Relaxed point defects in Sm2SeS2 (Immm)

Each is one defect in a periodic cell, named by the atoms that it adds and removes. Nearby atoms may have rearranged, and its site needn't be the most stable one. Unless it was free, the lattice is the bulk crystal's, which may come from another functional.

P in place of one S atom (PS19Se10Sm20, charge +1), relaxed in r2SCAN:
50
Lattice="-4.1403 10.9436 0 -6.2105 -8.2077 -6.5617 -10.3508 -2.7359 6.5617" pbc="T T T"
Sm -6.25 -2.796 -4.52
Sm -10.237 2.871 -4.499
Sm -10.35 -2.667 -4.434
S -10.35 -5.417 -3.941
S -6.153 -0.123 -3.934
S -10.205 0.122 -3.941
S -6.249 -5.411 -3.83
S -4.119 -2.682 -2.674
P -7.868 3.163 -2.739
S -12.398 -8.194 -2.646
S -12.403 -2.705 -2.568
S -8.271 -2.678 -2.559
S -12.342 2.786 -2.648
Sm -16.547 0.021 -2.185
Sm -12.336 0.067 -2.162
Sm -12.437 -5.466 -2.113
Sm -8.175 0.02 -2.084
Sm -8.341 -5.443 -2.037
Sm -4.081 0.019 -2.037
Sm -8.482 5.722 -1.784
Se -18.595 -0.073 -0.096
Se -14.389 0.087 -0.128
Se -10.274 0.116 -0.055
Se -10.412 -5.555 0.024
Se -14.533 -5.532 -0.03
Se -6.15 0.01 0.01
Se -2.005 0.075 0
Se -2.137 5.394 -0.014
Se -10.479 5.412 0.143
Se -6.24 5.597 0.098
Sm -16.403 -0.342 1.808
Sm -12.488 -5.331 2.015
Sm -12.363 0.021 2.012
Sm -8.263 0.002 2.073
Sm -4.087 0.044 2.093
Sm -12.517 5.428 2.172
Sm -8.294 5.477 2.193
S -12.405 -2.731 2.543
S -8.304 -2.754 2.573
S -8.308 2.739 2.622
S -8.236 8.236 2.571
S -12.521 2.708 2.661
S -17.022 2.087 2.916
S -14.432 -0.079 3.827
S -10.343 -0.032 3.918
S -14.677 5.348 3.923
S -10.401 5.463 3.997
Sm -10.34 -2.772 4.455
Sm -14.592 2.582 4.533
Sm -10.397 2.706 4.457

P in place of one S atom (PS19Se10Sm20, charge +3), loosely relaxed in r2SCAN:
50
Lattice="-4.1403 10.9436 0 -6.2105 -8.2077 -6.5617 -10.3508 -2.7359 6.5617" pbc="T T T"
Sm -10.393 2.544 -4.716
Sm -6.194 -2.529 -4.639
Sm -10.287 -2.853 -4.418
S -10.239 -5.56 -3.908
S -10.166 -0.061 -3.874
S -6.396 0.128 -3.892
S -5.871 -5.659 -3.846
P -8.308 4.174 -3.124
S -4.195 -2.404 -2.788
S -12.286 2.632 -2.708
S -12.385 -8.275 -2.64
S -8.091 -2.96 -2.647
S -12.325 -2.814 -2.545
Sm -16.553 -0.049 -2.207
Sm -12.372 -5.57 -2.113
Sm -12.354 -0.072 -2.129
Sm -4.189 0.231 -2.088
Sm -8.239 -5.682 -1.989
Sm -8.261 -0.405 -1.917
Sm -8.279 6.291 -1.439
Se -14.502 -5.516 -0.061
Se -18.644 -0.098 -0.123
Se -2.085 -0.013 -0.066
Se -14.471 0.053 -0.102
Se -10.336 -5.609 0
Se -10.332 0.02 -0.001
Se -6.189 0.007 0.021
Se -2.097 5.411 -0.017
Se -6.157 5.431 0.144
Se -10.378 5.395 0.151
Sm -16.505 -0.024 1.797
Sm -12.465 -5.295 1.967
Sm -12.421 0.062 2.026
Sm -4.111 -0.072 2.086
Sm -8.282 -0.025 2.121
Sm -12.482 5.441 2.162
Sm -8.258 5.368 2.279
S -12.479 -2.655 2.541
S -8.308 -2.767 2.556
S -8.264 2.674 2.639
S -8.218 8.132 2.555
S -16.975 2.635 2.741
S -12.508 2.739 2.652
S -14.61 0.109 3.794
S -10.395 -0.025 3.918
S -14.673 5.426 3.905
S -10.387 5.42 4.006
Sm -10.381 -2.734 4.372
Sm -10.379 2.681 4.429
Sm -14.527 2.744 4.544

P in place of one S atom (PS19Se10Sm20, atomic moments summing to 0.5 μB), relaxed in r2SCAN:
50
Lattice="-4.1403 10.9436 0 -6.2105 -8.2077 -6.5617 -10.3508 -2.7359 6.5617" pbc="T T T"
Sm -10.35 -2.748 -4.485
Sm -6.209 -2.739 -4.493
Sm -10.323 2.722 -4.504
S -10.351 -5.483 -3.954
S -6.193 -5.483 -3.947
S -10.345 -0.011 -3.946
S -6.222 0.005 -3.939
S -12.418 -8.218 -2.627
S -12.421 -2.752 -2.626
S -8.276 -2.789 -2.643
S -4.138 -2.688 -2.644
S -12.395 2.714 -2.639
P -8.293 2.733 -2.446
Sm -12.417 -5.482 -2.095
Sm -8.272 -5.502 -2.1
Sm -8.287 -0.079 -2.066
Sm -16.558 -0.004 -2.1
Sm -12.414 -0.016 -2.093
Sm -4.142 0.026 -2.1
Sm -8.276 5.547 -2.067
Se -14.489 -5.474 -0.013
Se -10.347 -5.477 -0.012
Se -18.634 -0.003 -0.034
Se -14.505 0.004 -0.007
Se -10.364 -0.035 0.006
Se -6.201 0.019 -0.002
Se -2.05 -0.005 -0.001
Se -10.359 5.498 -0.002
Se -6.203 5.482 -0.002
Sm -12.419 -5.464 2.071
Sm -16.591 0.008 2.061
Sm -12.43 0.005 2.082
Sm -8.281 0.005 2.08
Sm -4.135 -0.009 2.08
Sm -12.422 5.474 2.076
Sm -8.283 5.467 2.077
S -12.426 -2.724 2.605
S -8.278 -2.731 2.601
S -16.567 2.747 2.613
S -12.423 2.739 2.611
S -8.282 2.738 2.609
S -8.273 8.205 2.608
S -14.516 0.018 3.929
S -10.352 0.008 3.935
S -14.49 5.484 3.933
S -10.35 5.469 3.936
Sm -10.35 -2.726 4.455
Sm -10.349 2.74 4.469
Sm -14.496 2.753 4.464
Se -12.423 2.737 6.55

P in place of one S atom (PS19Se10Sm20, charge +2, atomic moments summing to 0.5 μB), loosely relaxed in r2SCAN:
50
Lattice="-4.1403 10.9436 0 -6.2105 -8.2077 -6.5617 -10.3508 -2.7359 6.5617" pbc="T T T"
Sm -6.179 -2.269 -4.694
Sm -10.489 2.308 -4.734
Sm -10.275 -2.928 -4.478
S -10.239 -5.603 -3.916
S -6.452 0.283 -3.851
S -10.264 -0.216 -3.84
S -5.788 -6.042 -3.737
S -4.235 -2.466 -2.79
S -8.03 -2.975 -2.745
S -12.38 2.56 -2.694
P -8.782 3.412 -2.735
S -12.409 -8.261 -2.618
S -12.34 -2.833 -2.608
Sm -12.364 -5.551 -2.107
Sm -12.434 -0.126 -2.053
Sm -16.576 -0.035 -2.121
Sm -4.206 0.215 -2.108
Sm -8.206 -5.718 -2.034
Sm -8.314 -0.423 -1.922
Sm -8.146 5.996 -1.808
Se -14.467 -5.429 -0.062
Se -18.665 -0.051 -0.051
Se -2.158 0.043 -0.085
Se -10.285 -5.528 -0.036
Se -10.366 -0.016 0.023
Se -6.237 0.021 0.006
Se -14.541 0.058 0
Se -10.312 5.533 0.049
Se -6.119 5.483 0.069
Sm -12.401 -5.34 2.011
Sm -16.586 0.256 1.974
Sm -4.162 -0.107 2.073
Sm -8.283 0.005 2.119
Sm -12.458 0.085 2.076
Sm -12.411 5.512 2.096
Sm -8.241 5.408 2.151
S -8.288 -2.716 2.589
S -12.485 -2.628 2.586
S -8.236 2.706 2.606
S -12.431 2.795 2.592
S -8.257 8.131 2.618
S -16.635 2.909 2.696
S -10.384 0.035 3.925
S -14.585 0.146 3.883
S -14.521 5.554 3.917
S -10.339 5.459 3.954
Sm -10.382 -2.669 4.398
Sm -10.339 2.737 4.41
Sm -14.476 2.854 4.459
Se -12.396 2.714 6.519

P in place of one S atom (PS37Se19Sm38, charge -1), relaxed in r2SCAN:
95
Lattice="10.3508 -8.2077 6.5617 2.0702 -13.6796 -6.5617 8.2807 0 -13.1234" pbc="T T T"
Sm 10.396 -13.68 -17.533
S 10.324 -10.924 -17.077
S 8.259 -13.682 -15.71
P 12.423 -13.678 -15.679
Sm 12.421 -16.379 -15.229
Sm 12.42 -10.978 -15.227
Sm 8.286 -10.944 -15.208
Se 14.502 -16.467 -13.112
Se 10.34 -10.893 -13.111
Se 10.35 -5.48 -13.116
Sm 12.421 -16.411 -11.043
Sm 16.563 -16.415 -11.031
Sm 8.282 -10.944 -11.028
Sm 12.424 -10.942 -11.042
Sm 8.279 -5.473 -11.024
Sm 12.424 -5.477 -11.025
S 16.557 -19.149 -10.503
S 8.272 -13.678 -10.501
S 12.419 -13.677 -10.511
S 16.56 -13.677 -10.506
S 8.27 -8.213 -10.5
S 12.428 -8.215 -10.505
S 8.251 -2.755 -10.515
S 10.359 -16.416 -9.17
S 14.491 -16.42 -9.173
S 18.628 -16.408 -9.163
S 10.357 -10.951 -9.174
S 6.209 -10.948 -9.163
S 14.493 -10.949 -9.17
S 6.204 -5.483 -9.164
S 10.353 -5.49 -9.189
S 14.5 -5.477 -9.166
Sm 10.355 -8.21 -8.653
Sm 14.49 -19.154 -8.646
Sm 6.203 -13.68 -8.62
Sm 10.345 -13.682 -8.641
Sm 14.486 -13.682 -8.65
Sm 18.631 -13.675 -8.643
Sm 6.206 -8.213 -8.642
Sm 14.497 -8.211 -8.639
Sm 6.211 -2.739 -8.647
Se 12.423 -19.148 -6.553
Se 16.556 -19.147 -6.553
Se 4.141 -13.681 -6.554
Se 8.286 -13.678 -6.562
Se 12.426 -13.679 -6.556
Se 16.556 -13.693 -6.56
Se 4.14 -8.2 -6.553
Se 8.283 -8.197 -6.562
Se 12.417 -8.21 -6.555
Se 16.556 -8.21 -6.558
Se 8.269 -2.786 -6.553
Se 4.136 -2.741 -6.552
Sm 14.491 -19.157 -4.459
Sm 10.335 -13.679 -4.472
Sm 14.492 -13.681 -4.466
Sm 2.07 -8.206 -4.461
Sm 6.214 -8.206 -4.461
Sm 10.351 -8.203 -4.469
Sm 14.507 -8.207 -4.471
Sm 6.215 -2.734 -4.467
Sm 6.167 -13.682 -4.41
S 6.234 -16.437 -3.957
S 6.237 -10.924 -3.955
S 10.354 -16.418 -3.945
S 14.486 -16.417 -3.944
S 10.353 -10.939 -3.946
S 14.484 -10.945 -3.947
S 2.062 -5.463 -3.944
S 6.215 -5.464 -3.938
S 10.351 -5.466 -3.944
S 12.417 -19.151 -2.604
S 8.306 -13.677 -2.589
S 12.42 -13.682 -2.61
S 4.143 -8.188 -2.625
S 8.29 -8.2 -2.603
S 12.423 -8.211 -2.609
S 4.143 -2.73 -2.605
Sm 8.274 -16.413 -2.087
Sm 12.419 -16.415 -2.08
Sm 8.276 -10.941 -2.084
Sm 12.42 -10.946 -2.083
Sm 4.137 -5.469 -2.086
Sm 8.283 -5.469 -2.083
Se 10.351 -16.408 0.004
Se 6.222 -10.896 0.01
Se 10.355 -10.935 0.008
Se 6.213 -5.481 0.001
Sm 8.28 -10.939 2.092
Sm 12.42 -10.937 2.103
Sm 8.278 -5.476 2.095
S 8.288 -8.208 2.625
S 12.418 -8.206 2.621
S 10.347 -10.938 3.961
Sm 10.357 -8.206 4.505

Ca in place of one Sm atom (CaS20Se10Sm19, charge +1), loosely relaxed in r2SCAN:
50
Lattice="-4.1403 10.9436 0 -6.2105 -8.2077 -6.5617 -10.3508 -2.7359 6.5617" pbc="T T T"
Sm -6.174 -2.228 -4.695
Ca -10.482 2.272 -4.705
Sm -10.279 -2.92 -4.472
S -10.237 -5.614 -3.911
S -10.247 -0.259 -3.785
S -6.479 0.286 -3.805
S -5.772 -6.07 -3.742
S -7.998 -3.032 -2.776
S -4.242 -2.497 -2.774
S -8.73 3.358 -2.818
S -12.4 2.541 -2.656
S -12.407 -8.267 -2.617
S -12.356 -2.852 -2.612
Sm -12.359 -5.561 -2.112
Sm -12.425 -0.124 -2.051
Sm -16.585 -0.038 -2.089
Sm -4.207 0.207 -2.066
Sm -8.182 -5.777 -2.044
Sm -8.329 -0.505 -1.893
Sm -8.162 5.916 -1.877
Se -14.464 -5.397 -0.061
Se -18.651 -0.052 -0.06
Se -2.173 -0.005 -0.077
Se -10.287 -5.513 -0.033
Se -14.555 0.046 0.025
Se -6.252 0.01 0.035
Se -6.134 5.449 0.049
Se -10.379 -0.099 0.056
Se -10.314 5.584 0.055
Sm -12.394 -5.315 2.023
Sm -16.681 0.279 2.011
Sm -4.116 -0.129 2.084
Sm -8.291 -0.008 2.138
Sm -12.486 0.078 2.089
Sm -8.248 5.408 2.141
Sm -12.413 5.528 2.095
S -8.308 -2.717 2.611
S -12.495 -2.623 2.616
S -8.242 2.7 2.6
S -12.434 2.8 2.587
S -8.26 8.114 2.627
S -16.592 2.944 2.667
S -10.398 0.028 3.945
S -14.613 0.147 3.897
S -14.515 5.558 3.931
S -10.343 5.449 3.953
Sm -10.34 2.727 4.403
Sm -10.39 -2.672 4.474
Sm -14.473 2.856 4.461
Se -12.388 2.727 6.516

Ca in place of one Sm atom (CaS20Se10Sm19, charge +3), loosely relaxed in r2SCAN:
50
Lattice="-4.1403 10.9436 0 -6.2105 -8.2077 -6.5617 -10.3508 -2.7359 6.5617" pbc="T T T"
Sm -10.35 -2.764 -4.488
Sm -6.261 -2.756 -4.489
Ca -10.303 2.882 -4.177
S -6.321 0.045 -4.056
S -10.361 0.083 -4.049
S -10.42 -5.439 -3.939
S -6.22 -5.404 -3.9
S -12.546 2.779 -2.661
S -8.33 -2.678 -2.62
S -4.165 -2.665 -2.614
S -12.419 -2.643 -2.639
S -12.575 -8.178 -2.513
S -8.195 2.788 -2.479
Sm -4.375 0.017 -2.288
Sm -8.311 -5.427 -2.075
Sm -16.567 -0.03 -2.143
Sm -8.285 0.043 -2.054
Sm -12.542 0.085 -2.073
Sm -8.292 5.546 -2.082
Sm -12.471 -5.346 -2.035
Se -10.407 0.08 -0.07
Se -14.53 -5.428 0.006
Se -10.383 -5.393 0.03
Se -18.956 -0.453 0.011
Se -14.597 0.036 -0.011
Se -6.169 0.045 -0.012
Se -2.071 5.251 -0.019
Se -10.343 5.489 -0.01
Se -6.155 6.012 0.002
Se -4.064 8.597 0.11
Sm -12.495 -5.433 2.049
Sm -12.472 0.069 2.041
Sm -8.347 0.12 2.032
Sm -12.39 5.465 2.005
Sm -8.288 5.523 2.073
Sm -16.591 0.087 2.165
Sm -4.39 0.069 2.3
S -8.275 -2.681 2.503
S -12.495 -2.684 2.647
S -16.567 2.794 2.609
S -12.448 2.773 2.613
S -8.284 2.808 2.611
S -8.366 8.273 2.591
S -14.536 0.021 3.945
S -10.384 0.046 3.906
S -10.37 5.501 3.925
S -14.483 5.544 3.971
Sm -10.283 -2.637 4.189
Sm -14.483 2.752 4.478
Sm -10.365 2.787 4.478

Ca in place of one Sm atom (CaS20Se10Sm19, charge +2, atomic moments summing to 0.6 μB), loosely relaxed in r2SCAN:
50
Lattice="-4.1403 10.9436 0 -6.2105 -8.2077 -6.5617 -10.3508 -2.7359 6.5617" pbc="T T T"
Sm -6.181 -2.208 -4.712
Ca -10.546 2.231 -4.693
Sm -10.267 -2.926 -4.472
S -10.252 -5.616 -3.928
S -10.242 -0.263 -3.773
S -6.501 0.31 -3.803
S -9.832 4.79 -3.797
S -7.974 -3.059 -2.796
S -4.255 -2.505 -2.79
S -8.753 3.343 -2.796
S -12.413 -8.275 -2.595
S -12.36 -2.856 -2.621
S -12.419 2.545 -2.639
Sm -12.369 -5.561 -2.12
Sm -16.557 -0.036 -2.135
Sm -4.226 0.203 -2.07
Sm -8.237 -5.772 -2.045
Sm -12.415 -0.134 -2.048
Sm -8.328 -0.535 -1.886
Sm -8.125 5.934 -1.866
Se -14.472 -5.44 -0.068
Se -2.175 -0.008 -0.088
Se -10.288 -5.474 -0.038
Se -18.685 0.018 -0.019
Se -14.573 -0.018 0.028
Se -6.25 0.012 0.034
Se -10.307 5.532 0.009
Se -10.376 -0.085 0.062
Se -6.124 5.465 0.056
Sm -12.409 -5.326 2.007
Sm -4.13 -0.125 2.089
Sm -8.287 -0.016 2.14
Sm -12.479 0.071 2.088
Sm -16.599 0.278 2.051
Sm -8.245 5.399 2.142
Sm -12.407 5.515 2.095
S -8.31 -2.73 2.617
S -12.522 -2.636 2.595
S -8.249 2.692 2.592
S -12.432 2.787 2.575
S -8.248 8.112 2.616
S -16.589 2.93 2.667
S -14.588 0.152 3.927
S -14.524 5.563 3.917
S -10.398 0.027 3.956
S -10.342 5.457 3.958
Sm -10.443 -2.674 4.419
Sm -10.342 2.733 4.402
Sm -14.462 2.865 4.462
Se -12.391 2.719 6.509

Ca in place of one Sm atom (CaS38Se19Sm37, charge -1), relaxed in r2SCAN:
95
Lattice="10.3508 -8.2077 6.5617 2.0702 -13.6796 -6.5617 8.2807 0 -13.1234" pbc="T T T"
Ca 10.352 -13.679 -17.594
S 10.35 -10.917 -17.071
S 8.248 -13.681 -15.713
S 12.458 -13.679 -15.713
Sm 12.404 -16.392 -15.243
Sm 8.297 -10.967 -15.241
Sm 12.405 -10.967 -15.241
Se 14.491 -16.428 -13.133
Se 10.351 -10.937 -13.13
Se 10.352 -5.48 -13.129
Sm 12.423 -16.413 -11.047
Sm 16.562 -16.415 -11.039
Sm 8.284 -10.938 -11.042
Sm 12.422 -10.938 -11.047
Sm 8.283 -5.453 -11.027
Sm 12.42 -5.473 -11.039
S 16.556 -19.147 -10.522
S 8.285 -13.675 -10.524
S 12.422 -13.676 -10.523
S 16.558 -13.677 -10.517
S 8.279 -8.204 -10.515
S 12.418 -8.206 -10.521
S 8.278 -2.759 -10.51
S 10.355 -16.418 -9.181
S 14.49 -16.417 -9.179
S 18.624 -16.41 -9.175
S 6.215 -10.948 -9.18
S 10.357 -10.95 -9.18
S 14.49 -10.946 -9.182
S 6.204 -5.479 -9.175
S 10.364 -5.478 -9.175
S 14.492 -5.472 -9.18
Sm 14.496 -19.156 -8.66
Sm 10.347 -13.681 -8.659
Sm 14.489 -13.679 -8.657
Sm 18.632 -13.677 -8.655
Sm 6.213 -8.209 -8.658
Sm 10.353 -8.21 -8.659
Sm 6.226 -2.713 -8.679
Sm 6.201 -13.681 -8.648
Sm 14.502 -8.209 -8.648
Se 12.422 -19.149 -6.567
Se 16.561 -19.137 -6.569
Se 4.172 -13.681 -6.586
Se 8.287 -13.679 -6.569
Se 12.422 -13.683 -6.566
Se 16.56 -13.688 -6.566
Se 4.141 -8.198 -6.567
Se 8.281 -8.205 -6.565
Se 12.418 -8.21 -6.569
Se 16.531 -8.208 -6.585
Se 4.139 -2.749 -6.57
Se 8.282 -2.745 -6.567
Sm 14.495 -19.157 -4.474
Sm 6.172 -13.68 -4.48
Sm 10.343 -13.68 -4.478
Sm 14.493 -13.678 -4.474
Sm 2.072 -8.224 -4.464
Sm 6.211 -8.208 -4.476
Sm 10.363 -8.207 -4.48
Sm 14.532 -8.206 -4.478
Sm 6.212 -2.731 -4.484
S 6.215 -16.417 -3.961
S 10.352 -16.417 -3.956
S 14.486 -16.415 -3.953
S 6.214 -10.941 -3.961
S 10.35 -10.942 -3.959
S 14.485 -10.943 -3.96
S 6.212 -5.469 -3.956
S 10.349 -5.468 -3.958
S 2.068 -5.471 -3.949
S 12.422 -19.153 -2.613
S 8.278 -13.68 -2.623
S 12.42 -13.683 -2.617
S 4.152 -8.203 -2.613
S 8.285 -8.208 -2.619
S 12.427 -8.21 -2.621
S 4.148 -2.736 -2.619
Sm 8.277 -16.413 -2.097
Sm 12.419 -16.418 -2.091
Sm 8.278 -10.948 -2.098
Sm 12.423 -10.943 -2.098
Sm 4.138 -5.472 -2.096
Sm 8.282 -5.472 -2.097
Se 10.35 -16.404 -0.004
Se 6.212 -10.929 -0.009
Se 10.352 -10.943 -0.005
Se 6.215 -5.472 -0.007
Sm 8.281 -10.937 2.085
Sm 12.424 -10.942 2.089
Sm 8.283 -5.478 2.089
S 8.292 -8.207 2.612
S 12.408 -8.208 2.613
S 10.35 -10.938 3.947
Sm 10.351 -8.207 4.52

One S vacancy (S19Se10Sm20, charge +2), loosely relaxed in r2SCAN+rVV10:
49
Lattice="-4.1227 10.9258 0 -6.1841 -8.1943 -6.4994 -10.3069 -2.7314 6.4994" pbc="T T T"
Sm -10.454 2.734 -4.632
Sm -6.19 -2.745 -4.509
Sm -10.3 -2.75 -4.447
S -10.277 -5.466 -3.935
S -10.152 0.075 -3.878
S -6.325 0.087 -3.889
S -6.056 -5.541 -3.847
S -8.202 -2.857 -2.57
S -12.312 -2.732 -2.559
S -4.164 -2.622 -2.589
S -12.33 2.688 -2.628
S -12.357 -8.2 -2.538
Sm -12.343 -5.464 -2.071
Sm -16.495 -0.009 -2.133
Sm -12.309 -0.014 -2.109
Sm -4.18 0.096 -2.106
Sm -8.226 -5.572 -2.045
Sm -8.237 -0.318 -1.954
Sm -8.257 5.78 -1.921
Se -14.386 0.006 -0.052
Se -2.111 0.012 -0.051
Se -10.301 -5.517 0.007
Se -14.437 -5.443 -0.011
Se -18.561 0 0.011
Se -10.283 0.078 0.008
Se -6.197 0.088 0.008
Se -10.298 5.375 0.037
Se -6.185 5.44 0.03
Se -2.074 5.437 -0.01
Sm -16.354 0.026 1.864
Sm -12.368 -5.464 2.029
Sm -12.325 0.015 2.07
Sm -8.244 0.025 2.125
Sm -4.165 -0.001 2.08
Sm -12.38 5.453 2.088
Sm -8.241 5.45 2.132
S -12.403 -2.727 2.541
S -8.253 -2.725 2.539
S -12.391 2.736 2.566
S -8.235 2.737 2.586
S -8.223 8.192 2.554
S -16.647 2.668 2.656
S -14.469 0.031 3.864
S -14.475 5.45 3.921
S -10.317 -0.005 3.955
S -10.32 5.46 3.955
Sm -10.321 -2.739 4.357
Sm -14.457 2.737 4.42
Sm -10.318 2.736 4.413

One S vacancy (S19Se10Sm20, charge +1, atomic moments summing to 0.3 μB), loosely relaxed in r2SCAN+rVV10:
49
Lattice="-4.1227 10.9258 0 -6.1841 -8.1943 -6.4994 -10.3069 -2.7314 6.4994" pbc="T T T"
Sm -6.188 -2.733 -4.464
Sm -10.341 2.733 -4.514
Sm -10.308 -2.737 -4.434
S -10.292 -5.458 -3.934
S -6.129 -5.488 -3.894
S -10.25 0.032 -3.916
S -6.237 0.036 -3.919
S -12.36 -8.202 -2.563
S -12.345 -2.735 -2.557
S -4.143 -2.72 -2.556
S -12.335 2.716 -2.597
S -8.227 -2.75 -2.549
Sm -12.356 -5.47 -2.072
Sm -8.238 -5.504 -2.064
Sm -16.495 -0.008 -2.11
Sm -12.354 -0.005 -2.089
Sm -4.137 0.032 -2.089
Sm -8.241 -0.115 -2.047
Sm -8.248 5.586 -2.02
Se -14.434 -5.464 -0.002
Se -10.305 -5.502 0.004
Se -18.555 0.005 -0.022
Se -14.44 -0.008 -0.011
Se -2.057 0.021 -0.01
Se -10.297 0.069 -0.007
Se -6.192 0.084 -0.007
Se -10.296 5.386 0.008
Se -6.19 5.422 0.011
Se -2.069 5.449 0
Sm -16.458 0.011 1.987
Sm -12.366 -5.465 2.053
Sm -12.357 0.009 2.069
Sm -8.245 0.015 2.089
Sm -4.135 0.003 2.07
Sm -12.372 5.456 2.076
Sm -8.247 5.457 2.103
S -12.39 -2.73 2.544
S -8.251 -2.727 2.535
S -8.232 8.2 2.546
S -16.562 2.702 2.602
S -12.383 2.733 2.565
S -8.241 2.737 2.578
S -14.463 0.003 3.902
S -10.315 -0.005 3.934
S -14.447 5.451 3.927
S -10.316 5.456 3.944
Sm -10.308 -2.735 4.386
Sm -14.442 2.729 4.423
Sm -10.313 2.73 4.421

One Se vacancy (S20Se9Sm20, charge +2), relaxed in r2SCAN+rVV10:
49
Lattice="-4.1227 10.9258 0 -6.1841 -8.1943 -6.4994 -10.3069 -2.7314 6.4994" pbc="T T T"
Sm -10.268 -2.656 -4.453
Sm -6.176 -2.736 -4.414
Sm -10.297 2.752 -4.426
S -10.384 -5.45 -4.034
S -10.304 0.034 -3.938
S -6.178 -0.022 -3.93
S -6.184 -5.453 -3.793
S -12.363 -8.227 -2.571
S -8.261 -2.747 -2.556
S -12.389 2.749 -2.56
S -8.214 2.739 -2.561
S -4.103 -2.754 -2.546
S -12.284 -2.747 -2.474
Sm -8.456 -5.467 -2.257
Sm -8.036 5.45 -2.254
Sm -12.402 -5.538 -2.057
Sm -16.495 -0.02 -2.084
Sm -8.24 0.007 -2.069
Sm -4.113 0.004 -2.062
Sm -12.343 0.041 -2.045
Se -14.438 -5.429 -0.009
Se -10.252 -5.448 -0.002
Se -18.549 -0.002 -0.004
Se -14.427 -0.025 -0.025
Se -10.296 0.045 0.001
Se -6.188 -0.046 -0.011
Se -2.058 0.022 0.014
Se -6.233 5.447 -0.009
Sm -16.471 -0.061 2.028
Sm -4.141 -0.045 2.034
Sm -12.406 -5.404 2.054
Sm -12.371 -0.007 2.052
Sm -8.243 -0.012 2.059
Sm -12.57 5.473 2.241
Sm -8.026 5.464 2.247
S -16.417 2.735 2.465
S -8.222 2.743 2.543
S -12.381 2.751 2.535
S -12.362 -2.718 2.569
S -8.271 -2.743 2.55
S -8.219 8.173 2.551
S -10.3 5.455 3.78
S -14.429 -0.017 3.921
S -10.306 0.023 3.919
S -14.497 5.459 4.019
Sm -14.388 2.671 4.433
Sm -10.306 2.736 4.402
Sm -10.319 -2.672 4.462
Se -12.353 2.698 6.496

One Se vacancy (S20Se9Sm20, charge +1, atomic moments summing to 0.2 μB), loosely relaxed in r2SCAN+rVV10:
49
Lattice="-4.1227 10.9258 0 -6.1841 -8.1943 -6.4994 -10.3069 -2.7314 6.4994" pbc="T T T"
Sm -10.278 -2.694 -4.441
Sm -6.178 -2.733 -4.414
Sm -10.299 2.745 -4.422
S -10.31 -5.459 -3.949
S -6.183 -5.455 -3.853
S -10.3 0.018 -3.944
S -6.18 -0.009 -3.933
S -12.367 -8.212 -2.566
S -12.359 -2.738 -2.56
S -12.375 2.737 -2.558
S -8.228 2.733 -2.558
S -8.252 -2.741 -2.548
S -4.113 -2.744 -2.546
Sm -12.391 -5.5 -2.068
Sm -8.331 -5.465 -2.128
Sm -16.492 -0.013 -2.088
Sm -12.354 0.018 -2.066
Sm -8.241 0.002 -2.07
Sm -4.116 0.001 -2.066
Sm -8.161 5.456 -2.13
Se -14.436 -5.44 -0.007
Se -10.297 -5.43 -0.007
Se -18.549 -0.001 -0.005
Se -14.429 -0.028 -0.018
Se -10.302 0.024 -0.003
Se -6.181 -0.026 -0.006
Se -2.055 0.025 0.007
Se -6.188 5.429 -0.004
Sm -12.389 -5.432 2.065
Sm -16.482 -0.029 2.052
Sm -12.37 -0.005 2.055
Sm -8.242 -0.007 2.059
Sm -4.129 -0.021 2.056
Sm -12.445 5.467 2.117
Sm -8.153 5.462 2.118
S -8.256 -2.736 2.548
S -12.371 2.741 2.535
S -8.231 2.737 2.535
S -8.231 8.185 2.549
S -12.366 -2.724 2.566
S -16.487 2.736 2.551
S -10.302 5.456 3.841
S -14.425 -0.011 3.924
S -10.304 0.01 3.921
S -14.427 5.458 3.936
Sm -10.308 -2.703 4.437
Sm -14.404 2.699 4.422
Sm -10.304 2.734 4.402
Se -12.355 2.706 6.495

One Sm vacancy (S20Se10Sm19, charge -3), loosely relaxed in r2SCAN+rVV10:
49
Lattice="-4.1227 10.9258 0 -6.1841 -8.1943 -6.4994 -10.3069 -2.7314 6.4994" pbc="T T T"
Sm -6.193 -2.794 -4.377
Sm -10.308 -2.636 -4.378
S -10.324 -5.43 -3.96
S -6.19 -0.013 -3.973
S -6.18 -5.456 -3.943
S -10.315 0.016 -3.947
S -12.375 -8.2 -2.597
S -4.094 -2.73 -2.557
S -12.405 -2.752 -2.543
S -8.243 -2.743 -2.528
S -12.552 2.726 -2.392
S -8.05 2.734 -2.376
Sm -8.197 -5.535 -2.158
Sm -8.289 0.063 -2.152
Sm -12.35 -5.476 -2.089
Sm -16.499 0.01 -2.051
Sm -4.121 0.004 -2.059
Sm -12.319 0.076 -2.139
Sm -8.29 5.386 -2.149
Se -14.427 -5.455 -0.007
Se -10.311 -5.401 0.001
Se -14.412 -0.055 -0.001
Se -6.202 -0.069 -0.003
Se -18.473 -0.035 -0.038
Se -10.31 -0.007 0.002
Se -2.134 0.045 -0.047
Se -2.062 5.449 -0.003
Se -10.309 5.468 0.003
Se -6.177 5.505 -0.006
Sm -12.38 -0.016 2.049
Sm -8.234 -0.03 2.042
Sm -12.369 -5.429 2.082
Sm -16.602 -0.008 2.075
Sm -4.012 0.009 2.066
Sm -12.375 5.483 2.062
Sm -8.226 5.465 2.056
S -16.472 2.762 2.532
S -8.244 8.18 2.529
S -12.331 -2.716 2.585
S -8.274 -2.737 2.578
S -12.37 2.741 2.558
S -8.252 2.717 2.553
S -14.424 0.005 3.904
S -10.303 0 3.936
S -14.424 5.463 3.946
S -10.298 5.452 3.913
Sm -14.445 2.717 4.426
Sm -10.309 2.721 4.428
Sm -10.299 -2.719 4.605
